Relaxed structures from a DFT study of H on N's site at the threading mixed (a+c) dislocation in GaN (P63mc)

They can include metastable forms and reference structures, such as a clean host or a free molecule. Learned potentials proposed many of the starting structures, and made any amorphous part.

The defect in the dipole's cell (Ga336HN335, charge +1, net moment 1 μB), relaxed in r2SCAN:
672
Lattice="19.2073 -19.3712 2.4399 18.9034 19.3712 -3.2153 0 0 10.3674" pbc="T T T"
N 21.72 9.211 -1.767
N 16.987 11.98 -1.82
N 23.351 11.992 -1.783
N 20.192 11.976 -1.732
N 15.612 14.826 -1.729
N 18.787 14.758 -1.617
N 21.951 14.759 -1.614
Ga 28.043 7.448 -1.517
Ga 13.704 10.127 -1.519
Ga 15.304 7.276 -1.364
Ga 26.456 10.162 -1.373
N 20.649 17.535 -1.401
N 17.477 17.568 -1.389
Ga 24.916 7.424 -1.207
Ga 16.916 10.103 -1.242
Ga 23.31 10.156 -1.173
Ga 15.407 12.943 -1.244
Ga 24.952 12.915 -1.178
Ga 26.617 4.719 -1.142
Ga 18.556 7.341 -1.129
Ga 21.763 7.384 -1.083
Ga 20.132 10.125 -1.13
Ga 18.612 12.891 -1.089
Ga 21.797 12.904 -1.069
Ga 23.507 4.649 -0.95
Ga 20.334 4.609 -0.917
Ga 17.247 15.695 -0.94
Ga 20.406 15.671 -0.905
Ga 28.584 2.096 -0.82
Ga 22.289 1.868 -0.652
Ga 25.439 1.927 -0.724
Ga 19.11 18.454 -0.676
Ga 35.338 0.968 -0.6
Ga 32.204 1.256 -0.603
Ga 19.133 1.822 -0.633
Ga 30.292 -0.493 -0.514
Ga 27.282 -0.756 -0.394
N 32.568 4.777 -0.383
N 7.084 4.646 -0.271
Ga 12.849 0.539 -0.124
Ga 34.169 3.781 -0.111
N 10.357 4.581 -0.102
N 8.865 7.404 -0.055
Ga 29.191 -3.393 -0.05
Ga 9.886 0.843 0.038
Ga 3.576 0.92 0.069
Ga 6.739 0.914 0.051
N 10.53 10.219 0.116
N 12.121 7.328 0.238
Ga 16.781 -3.802 0.306
Ga 5.448 3.697 0.274
Ga 8.657 3.666 0.341
N 29.55 4.801 0.252
N 13.72 4.408 0.412
N 27.98 7.471 0.423
Ga 7.21 6.471 0.46
N 13.742 10.156 0.454
Ga 11.929 3.574 0.566
N 15.336 7.274 0.609
N 26.409 10.184 0.571
N 12.2 -4.774 0.72
Ga 31.185 4.091 0.704
Ga 10.428 6.413 0.653
N 24.893 7.418 0.739
N 16.93 10.111 0.724
N 15.407 12.958 0.726
Ga 15.394 -6.591 0.824
N 26.592 4.69 0.799
N 18.571 7.325 0.834
N 20.125 10.13 0.827
N 23.285 10.166 0.777
N 24.903 12.947 0.771
N 10.644 -7.439 0.879
Ga 31.351 -6.447 0.866
H 32.051 -4.505 0.856
N 17.13 4.501 0.93
Ga 29.605 6.608 0.872
N 21.763 7.373 0.871
Ga 12.084 9.198 0.894
N 18.596 12.912 0.872
N 21.765 12.927 0.884
N 20.361 4.578 1.043
N 23.52 4.622 1.001
Ga 13.676 6.282 1.034
N 17.204 15.723 1.024
N 33.503 -1.685 1.067
N 28.647 2.011 1.13
Ga 28.022 9.274 1.055
N 20.36 15.705 1.051
N 7.557 -7.389 1.236
Ga 13.842 -4.066 1.179
N 25.485 1.88 1.234
Ga 15.3 9.148 1.223
Ga 13.765 11.984 1.152
Ga 12.276 -6.586 1.328
N 9.231 -4.666 1.268
N 32.252 1.314 1.336
N 19.163 1.778 1.326
N 22.324 1.833 1.305
Ga 26.504 6.533 1.304
Ga 24.886 9.248 1.341
N 19.065 18.492 1.278
Ga 33.348 -3.549 1.442
N 30.297 -0.52 1.402
N 35.367 1.02 1.358
N 16.008 1.637 1.35
Ga 28.192 3.838 1.388
Ga 16.962 6.389 1.416
Ga 18.529 9.187 1.426
Ga 16.976 11.959 1.4
Ga 10.695 -9.242 1.493
N 6.174 -4.608 1.504
N 27.34 -0.828 1.549
Ga 23.375 6.478 1.514
Ga 21.73 9.22 1.464
Ga 20.184 11.967 1.496
Ga 23.356 11.989 1.452
Ga 15.588 14.775 1.529
N 11.204 -1.985 1.563
N 21.066 -0.966 1.639
N 24.219 -0.922 1.588
Ga 15.605 3.507 1.59
Ga 20.197 6.444 1.552
Ga 18.766 14.737 1.616
Ga 21.935 14.744 1.619
N 8.066 -1.848 1.69
N 14.761 -1.363 1.7
N 17.894 -1.059 1.711
Ga 18.81 3.648 1.741
Ga 25.133 3.737 1.663
Ga 9.17 -6.505 1.779
Ga 10.834 -3.823 1.848
N 29.376 -3.506 1.834
N 4.909 -1.831 1.775
Ga 35.168 -0.852 1.795
N 12.832 0.571 1.805
Ga 21.996 3.696 1.757
N 34.144 3.857 1.822
Ga 17.466 17.538 1.838
Ga 20.628 17.514 1.828
N 23.004 -3.712 1.909
N 26.188 -3.668 1.917
Ga 32.107 -0.601 1.902
N 19.857 -3.752 2.001
N 3.603 0.944 2.024
N 6.764 0.943 2.005
N 9.901 0.886 1.989
Ga 23.96 0.953 2.014
Ga 27.146 1.05 1.952
Ga 30.366 1.484 2.007
N 23.073 -14.725 2.132
N 24.808 -6.461 2.138
Ga 7.778 -3.707 2.14
Ga 17.665 0.827 2.097
Ga 20.799 0.909 2.06
Ga 33.855 2.006 2.142
N 19.902 -14.726 2.201
N 21.615 -6.491 2.168
N 16.762 -3.884 2.243
Ga 29.025 -1.665 2.24
Ga 14.653 0.576 2.248
N 5.475 3.722 2.231
N 21.63 -11.983 2.27
N 24.83 -11.967 2.254
N 23.267 -9.228 2.25
N 26.488 -9.193 2.314
N 28.059 -6.396 2.289
Ga 4.654 -3.691 2.27
Ga 22.697 -1.839 2.35
Ga 25.856 -1.782 2.315
N 8.69 3.703 2.304
N 16.783 -14.663 2.39
N 18.474 -11.974 2.431
N 20.09 -9.252 2.35
N 18.468 -6.542 2.359
Ga 19.542 -1.886 2.422
Ga 12.881 -1.404 2.405
Ga 9.713 -1.001 2.39
N 7.235 6.492 2.42
Ga 16.385 -2.038 2.525
Ga 3.366 -0.921 2.51
Ga 6.533 -0.928 2.463
N 11.965 3.602 2.526
N 31.064 3.748 2.515
Ga 19.615 -18.453 2.551
N 16.935 -9.261 2.611
Ga 24.635 -4.584 2.621
N 10.465 6.436 2.619
Ga 21.479 -15.684 2.737
N 15.335 -11.941 2.748
Ga 21.471 -4.626 2.665
Ga 27.918 -4.469 2.66
Ga 11.567 1.701 2.72
Ga 8.391 1.82 2.735
Ga 5.221 1.853 2.725
Ga 23.228 -7.373 2.822
N 15.336 -6.562 2.762
N 31.383 -6.337 2.799
Ga 18.377 -4.688 2.843
Ga 2.056 1.848 2.752
N 29.545 6.536 2.81
Ga 18.339 -15.679 2.85
Ga 20.062 -12.922 2.944
Ga 23.223 -12.907 2.856
Ga 21.693 -10.156 2.931
Ga 24.871 -10.124 2.906
Ga 20.081 -7.414 2.936
Ga 26.432 -7.318 2.873
Ga 32.672 4.678 2.865
N 12.117 9.203 2.866
Ga 28.079 -10.11 3.042
N 13.786 -9.243 3.004
N 13.724 -3.777 2.996
Ga 7.103 4.616 2.951
N 13.734 6.301 3.012
N 27.972 9.241 2.995
Ga 18.549 -10.167 3.112
Ga 10.362 4.532 3.111
N 13.728 12.057 3.114
Ga 16.938 -12.889 3.178
N 12.204 -11.897 3.192
Ga 16.963 -7.444 3.225
Ga 29.654 -7.275 3.169
N 26.449 6.485 3.247
Ga 8.849 7.38 3.162
N 15.313 9.169 3.194
N 12.214 -6.528 3.268
Ga 15.312 -4.724 3.32
N 28.098 3.736 3.328
N 24.856 9.23 3.287
Ga 10.481 10.188 3.329
Ga 15.412 -10.147 3.441
N 10.638 -9.208 3.434
N 33.274 -3.538 3.366
N 16.981 6.378 3.381
Ga 12.08 7.295 3.447
N 18.533 9.191 3.386
N 21.718 9.212 3.417
N 16.97 11.988 3.365
N 23.348 11.992 3.402
N 15.537 3.522 3.526
Ga 29.696 4.744 3.496
N 20.183 6.424 3.509
N 23.341 6.445 3.464
N 20.184 11.98 3.453
N 15.516 14.83 3.487
Ga 13.831 -12.804 3.589
Ga 31.708 -4.598 3.584
N 25.07 3.678 3.61
Ga 13.756 4.414 3.649
N 18.755 14.762 3.575
N 21.941 14.76 3.572
Ga 13.838 -7.448 3.663
N 9.109 -6.463 3.722
N 35.134 -0.822 3.748
N 18.766 3.619 3.699
N 21.946 3.653 3.71
Ga 28.043 7.448 3.667
Ga 13.684 10.145 3.678
N 10.737 -3.737 3.783
N 32.104 -0.603 3.836
Ga 15.3 7.28 3.822
Ga 26.456 10.162 3.811
N 20.645 17.534 3.784
N 17.468 17.565 3.796
Ga 12.266 -10.109 3.862
N 27.091 0.975 3.911
N 30.298 1.335 3.944
Ga 16.909 10.107 3.942
Ga 15.367 12.93 3.943
Ga 12.35 -4.729 3.966
N 17.617 0.787 4.046
N 20.747 0.859 4.014
N 23.902 0.897 3.969
Ga 26.62 4.714 4.041
Ga 24.916 7.422 3.977
Ga 23.309 10.156 4.011
Ga 24.95 12.915 4.007
Ga 10.711 -7.418 4.124
N 7.71 -3.657 4.086
N 33.847 2.078 4.091
Ga 17.084 4.55 4.144
Ga 18.555 7.343 4.055
Ga 21.763 7.384 4.101
Ga 20.128 10.127 4.055
Ga 18.598 12.892 4.099
Ga 21.792 12.904 4.116
N 4.598 -3.65 4.221
N 28.984 -1.787 4.215
N 14.615 0.549 4.181
Ga 23.511 4.645 4.234
N 22.652 -1.892 4.303
N 25.819 -1.846 4.269
Ga 33.505 -1.718 4.311
N 12.825 -1.325 4.341
N 9.652 -0.947 4.349
Ga 20.336 4.609 4.267
Ga 17.197 15.697 4.257
Ga 20.388 15.672 4.282
N 19.494 -1.941 4.376
N 6.473 -0.88 4.418
Ga 28.598 2.083 4.367
N 19.641 -18.422 4.506
Ga 7.584 -7.387 4.478
Ga 9.262 -4.692 4.512
N 16.383 -2.116 4.475
N 3.313 -0.88 4.464
Ga 22.296 1.865 4.531
Ga 25.455 1.912 4.459
Ga 19.103 18.451 4.509
N 21.426 -4.668 4.616
N 24.619 -4.624 4.579
Ga 35.351 0.975 4.586
Ga 32.207 1.247 4.574
Ga 15.986 1.71 4.573
Ga 19.137 1.821 4.551
N 21.498 -15.661 4.69
Ga 6.169 -4.624 4.741
N 27.915 -4.545 4.657
Ga 30.316 -0.532 4.654
N 11.504 1.789 4.678
N 2.007 1.888 4.706
N 5.177 1.894 4.679
N 8.351 1.871 4.691
N 18.345 -15.647 4.799
N 23.234 -12.891 4.81
N 23.211 -7.39 4.777
N 26.441 -7.34 4.837
N 18.302 -4.746 4.788
Ga 11.152 -2.072 4.797
Ga 24.204 -0.887 4.818
Ga 27.351 -0.814 4.769
N 32.571 4.78 4.8
N 20.056 -12.905 4.893
N 21.68 -10.154 4.882
N 24.88 -10.121 4.864
N 20.038 -7.435 4.884
Ga 8.036 -1.882 4.917
Ga 14.732 -1.284 4.938
Ga 17.876 -0.998 4.934
Ga 21.046 -0.927 4.866
N 7.085 4.646 4.913
N 28.11 -10.109 5.008
Ga 4.884 -1.853 5.005
N 16.909 -12.868 5.119
N 18.514 -10.167 5.057
N 29.712 -7.293 5.129
Ga 22.989 -3.677 5.134
Ga 26.19 -3.629 5.117
Ga 12.851 0.539 5.059
Ga 34.17 3.78 5.071
N 10.358 4.582 5.083
N 8.864 7.404 5.13
N 16.896 -7.476 5.167
Ga 19.847 -3.712 5.233
Ga 9.887 0.843 5.222
Ga 6.741 0.914 5.235
Ga 18.105 -17.507 5.266
N 15.196 -4.816 5.256
Ga 29.457 -3.534 5.304
Ga 3.58 0.921 5.253
N 10.521 10.221 5.306
Ga 19.956 -14.757 5.435
Ga 23.109 -14.751 5.362
N 15.356 -10.166 5.382
Ga 21.613 -6.464 5.4
Ga 24.787 -6.431 5.366
N 31.33 -4.419 5.415
N 29.549 4.803 5.434
N 12.121 7.333 5.422
N 13.762 -12.852 5.528
Ga 21.659 -11.993 5.503
Ga 24.837 -11.977 5.479
Ga 23.269 -9.217 5.48
Ga 26.467 -9.189 5.534
Ga 28.009 -6.374 5.498
Ga 16.785 -3.801 5.49
Ga 5.449 3.698 5.457
Ga 8.658 3.666 5.524
Ga 16.859 -14.712 5.632
Ga 20.115 -9.242 5.587
N 13.763 -7.483 5.603
Ga 18.489 -6.513 5.6
N 13.722 4.412 5.597
Ga 7.21 6.471 5.644
N 27.979 7.472 5.606
N 13.719 10.196 5.647
Ga 18.525 -11.99 5.67
N 12.203 -10.141 5.802
Ga 11.931 3.575 5.75
Ga 10.429 6.415 5.836
N 15.33 7.287 5.793
N 26.408 10.185 5.754
Ga 16.982 -9.271 5.853
N 12.201 -4.774 5.904
Ga 31.187 4.1 5.884
N 24.892 7.419 5.923
N 16.923 10.122 5.906
N 15.376 12.966 5.905
Ga 15.399 -11.977 5.989
Ga 15.395 -6.59 6.007
Ga 31.265 -6.335 5.967
N 26.592 4.692 5.982
N 18.568 7.33 6.017
N 20.121 10.134 6.011
N 23.283 10.167 5.961
N 24.9 12.948 5.955
N 10.644 -7.439 6.063
N 17.128 4.506 6.114
Ga 29.605 6.61 6.056
N 21.761 7.374 6.054
Ga 12.081 9.207 6.075
N 18.58 12.915 6.056
N 21.758 12.928 6.068
Ga 13.843 -9.273 6.248
N 20.361 4.58 6.226
N 23.519 4.623 6.184
Ga 13.676 6.288 6.217
Ga 28.021 9.275 6.238
N 17.125 15.721 6.206
N 20.333 15.703 6.235
N 33.494 -1.684 6.267
N 28.65 2.012 6.316
Ga 13.688 12.076 6.295
Ga 12.273 -11.936 6.435
N 7.556 -7.389 6.42
Ga 13.843 -4.066 6.362
N 25.485 1.88 6.416
Ga 15.285 9.172 6.399
Ga 12.276 -6.586 6.512
N 9.23 -4.666 6.452
N 35.365 1.015 6.545
N 32.247 1.317 6.515
N 16.008 1.639 6.534
N 19.163 1.78 6.509
N 22.325 1.834 6.488
Ga 26.503 6.534 6.487
Ga 24.885 9.249 6.524
N 19.046 18.488 6.462
Ga 33.173 -3.551 6.569
N 30.295 -0.537 6.578
Ga 28.192 3.841 6.57
Ga 16.958 6.397 6.598
Ga 18.522 9.193 6.608
Ga 21.726 9.222 6.647
Ga 16.95 11.973 6.581
Ga 23.351 11.991 6.635
Ga 10.694 -9.242 6.677
N 6.17 -4.608 6.689
N 11.204 -1.984 6.747
N 27.34 -0.837 6.717
Ga 20.195 6.447 6.735
Ga 23.374 6.479 6.697
Ga 20.173 11.973 6.678
Ga 15.439 14.791 6.671
N 21.067 -0.965 6.822
N 24.221 -0.921 6.772
Ga 15.603 3.51 6.772
Ga 25.133 3.738 6.845
Ga 18.719 14.742 6.791
Ga 21.919 14.746 6.8
N 8.065 -1.848 6.874
N 14.761 -1.362 6.884
N 17.895 -1.057 6.895
Ga 18.809 3.65 6.924
Ga 21.995 3.698 6.94
Ga 9.169 -6.505 6.963
Ga 10.834 -3.823 7.032
N 4.907 -1.831 6.96
Ga 35.159 -0.858 6.987
N 12.832 0.572 6.988
N 34.143 3.856 7.005
Ga 17.435 17.533 7.018
Ga 20.614 17.513 7.01
N 23.005 -3.71 7.089
N 26.188 -3.668 7.078
Ga 32.101 -0.586 7.089
Ga 27.142 1.049 7.122
N 18.056 -17.461 7.22
N 19.858 -3.751 7.183
N 3.603 0.943 7.208
N 6.764 0.942 7.189
N 9.901 0.886 7.173
Ga 20.798 0.91 7.243
Ga 23.958 0.955 7.196
Ga 30.369 1.504 7.193
N 23.074 -14.725 7.316
N 24.807 -6.462 7.325
Ga 7.776 -3.707 7.324
N 29.397 -3.531 7.253
Ga 17.665 0.828 7.28
Ga 33.854 2.006 7.324
N 19.904 -14.724 7.384
N 24.829 -11.968 7.437
N 23.266 -9.228 7.434
N 21.615 -6.491 7.352
N 16.763 -3.883 7.426
Ga 28.993 -1.616 7.441
Ga 14.653 0.577 7.432
N 5.476 3.723 7.415
N 21.631 -11.983 7.454
N 20.09 -9.251 7.534
N 26.484 -9.198 7.496
N 18.468 -6.542 7.543
N 28.044 -6.407 7.465
Ga 4.648 -3.691 7.455
Ga 22.694 -1.838 7.531
Ga 25.849 -1.782 7.492
N 8.691 3.704 7.487
N 16.785 -14.663 7.574
N 18.474 -11.973 7.614
Ga 19.542 -1.886 7.604
Ga 12.881 -1.403 7.589
Ga 9.712 -1.001 7.574
Ga 6.531 -0.929 7.647
N 7.238 6.496 7.604
Ga 19.622 -18.45 7.736
Ga 16.385 -2.037 7.708
Ga 3.363 -0.922 7.695
N 11.965 3.603 7.71
N 31.062 3.748 7.693
N 16.935 -9.26 7.795
Ga 21.47 -4.625 7.847
Ga 24.625 -4.584 7.798
N 10.467 6.438 7.803
Ga 21.481 -15.683 7.921
N 15.336 -11.94 7.931
N 15.336 -6.561 7.946
N 31.306 -6.257 7.94
Ga 27.814 -4.506 7.861
Ga 11.567 1.701 7.904
Ga 2.055 1.847 7.936
Ga 8.391 1.82 7.918
Ga 5.221 1.853 7.909
Ga 18.342 -15.677 8.035
Ga 23.223 -12.908 8.04
Ga 23.226 -7.374 8.007
Ga 18.377 -4.687 8.027
Ga 32.671 4.675 8.05
N 29.546 6.537 7.994
N 12.123 9.208 8.05
Ga 20.063 -12.921 8.128
Ga 21.692 -10.156 8.115
Ga 24.869 -10.126 8.09
Ga 20.081 -7.414 8.12
Ga 26.427 -7.329 8.059
Ga 7.104 4.618 8.134
Ga 28.077 -10.11 8.225
N 13.786 -9.242 8.188
N 13.723 -3.776 8.179
N 13.735 6.301 8.195
N 27.972 9.242 8.179
Ga 18.549 -10.166 8.296
Ga 29.663 -7.263 8.33
Ga 10.362 4.533 8.295
Ga 8.852 7.384 8.346
N 13.769 12.053 8.279
Ga 16.939 -12.889 8.361
N 12.204 -11.897 8.376
Ga 16.963 -7.443 8.409
Ga 31.048 -4.313 8.379
N 26.449 6.488 8.43
N 15.325 9.163 8.371
N 12.214 -6.527 8.451
Ga 15.312 -4.723 8.503
N 32.987 -3.588 8.537
N 28.095 3.745 8.509
N 24.857 9.231 8.47
Ga 10.49 10.191 8.517
Ga 15.412 -10.146 8.625
N 10.637 -9.208 8.618
N 16.983 6.376 8.564
N 23.34 6.447 8.647
Ga 12.081 7.294 8.631
N 18.538 9.188 8.569
N 15.535 3.522 8.709
Ga 29.696 4.745 8.68
N 20.184 6.423 8.692
Ga 13.833 -12.801 8.773
Ga 13.838 -7.447 8.847
N 25.065 3.687 8.791
Ga 13.754 4.413 8.831
N 9.107 -6.462 8.906
N 35.095 -0.837 8.936
N 18.765 3.62 8.882
N 21.944 3.655 8.893
Ga 12.266 -10.108 9.046
N 10.736 -3.737 8.967
N 32.071 -0.583 9.024
Ga 12.35 -4.728 9.15
N 27.066 1 9.083
N 30.29 1.361 9.129
N 17.614 0.788 9.229
N 20.742 0.861 9.196
N 23.892 0.902 9.152
Ga 10.71 -7.417 9.307
N 7.706 -3.657 9.269
N 33.843 2.081 9.273
Ga 17.084 4.549 9.327
N 4.588 -3.651 9.405
N 25.789 -1.837 9.449
N 28.897 -1.663 9.379
N 14.614 0.55 9.365
N 22.636 -1.892 9.485
Ga 33.438 -1.745 9.473
N 12.823 -1.325 9.524
N 9.65 -0.948 9.533
N 19.487 -1.941 9.559
N 3.304 -0.882 9.648
N 6.469 -0.881 9.602
N 19.639 -18.425 9.691
Ga 7.582 -7.386 9.661
Ga 9.259 -4.691 9.695
N 16.38 -2.117 9.658
N 21.41 -4.671 9.798
N 24.576 -4.626 9.756
N 27.756 -4.561 9.809
Ga 15.983 1.711 9.757
N 21.498 -15.662 9.874
Ga 6.163 -4.623 9.924
N 11.502 1.789 9.862
N 2.002 1.886 9.889
N 5.174 1.893 9.863
N 8.349 1.87 9.874
N 18.345 -15.649 9.984
N 23.235 -12.891 9.994
N 24.882 -10.12 10.048
N 23.209 -7.393 9.961
N 26.449 -7.342 10.025
N 18.296 -4.747 9.971
Ga 11.151 -2.072 9.981
Ga 21.036 -0.925 10.05
Ga 24.181 -0.88 10.002
N 20.055 -12.906 10.077
N 21.68 -10.155 10.066
N 20.036 -7.436 10.067
Ga 8.033 -1.882 10.101
Ga 14.73 -1.284 10.122
Ga 17.871 -0.997 10.118
N 18.514 -10.168 10.24
N 28.117 -10.096 10.193
Ga 4.878 -1.853 10.188
N 16.909 -12.869 10.303
N 29.754 -7.234 10.328
Ga 22.963 -3.676 10.322
Ga 26.108 -3.617 10.329
N 16.895 -7.477 10.351
N 15.193 -4.817 10.44
Ga 19.838 -3.713 10.418
Ga 18.103 -17.509 10.451
Ga 23.11 -14.751 10.546
Ga 24.785 -6.431 10.548
Ga 19.956 -14.758 10.619
N 15.355 -10.167 10.566
Ga 21.611 -6.465 10.584
N 13.762 -12.853 10.713
Ga 21.659 -11.993 10.687
Ga 24.838 -11.976 10.664
Ga 23.27 -9.218 10.664
Ga 26.468 -9.187 10.721
Ga 28.005 -6.35 10.694
Ga 16.858 -14.712 10.815
Ga 20.115 -9.243 10.771
N 13.763 -7.484 10.787
Ga 18.487 -6.514 10.783
Ga 18.525 -11.991 10.854
N 12.204 -10.141 10.985
Ga 16.981 -9.272 11.037
Ga 15.399 -11.978 11.173
Ga 13.843 -9.273 11.432
Ga 12.273 -11.935 11.619
N 18.047 -17.466 12.404
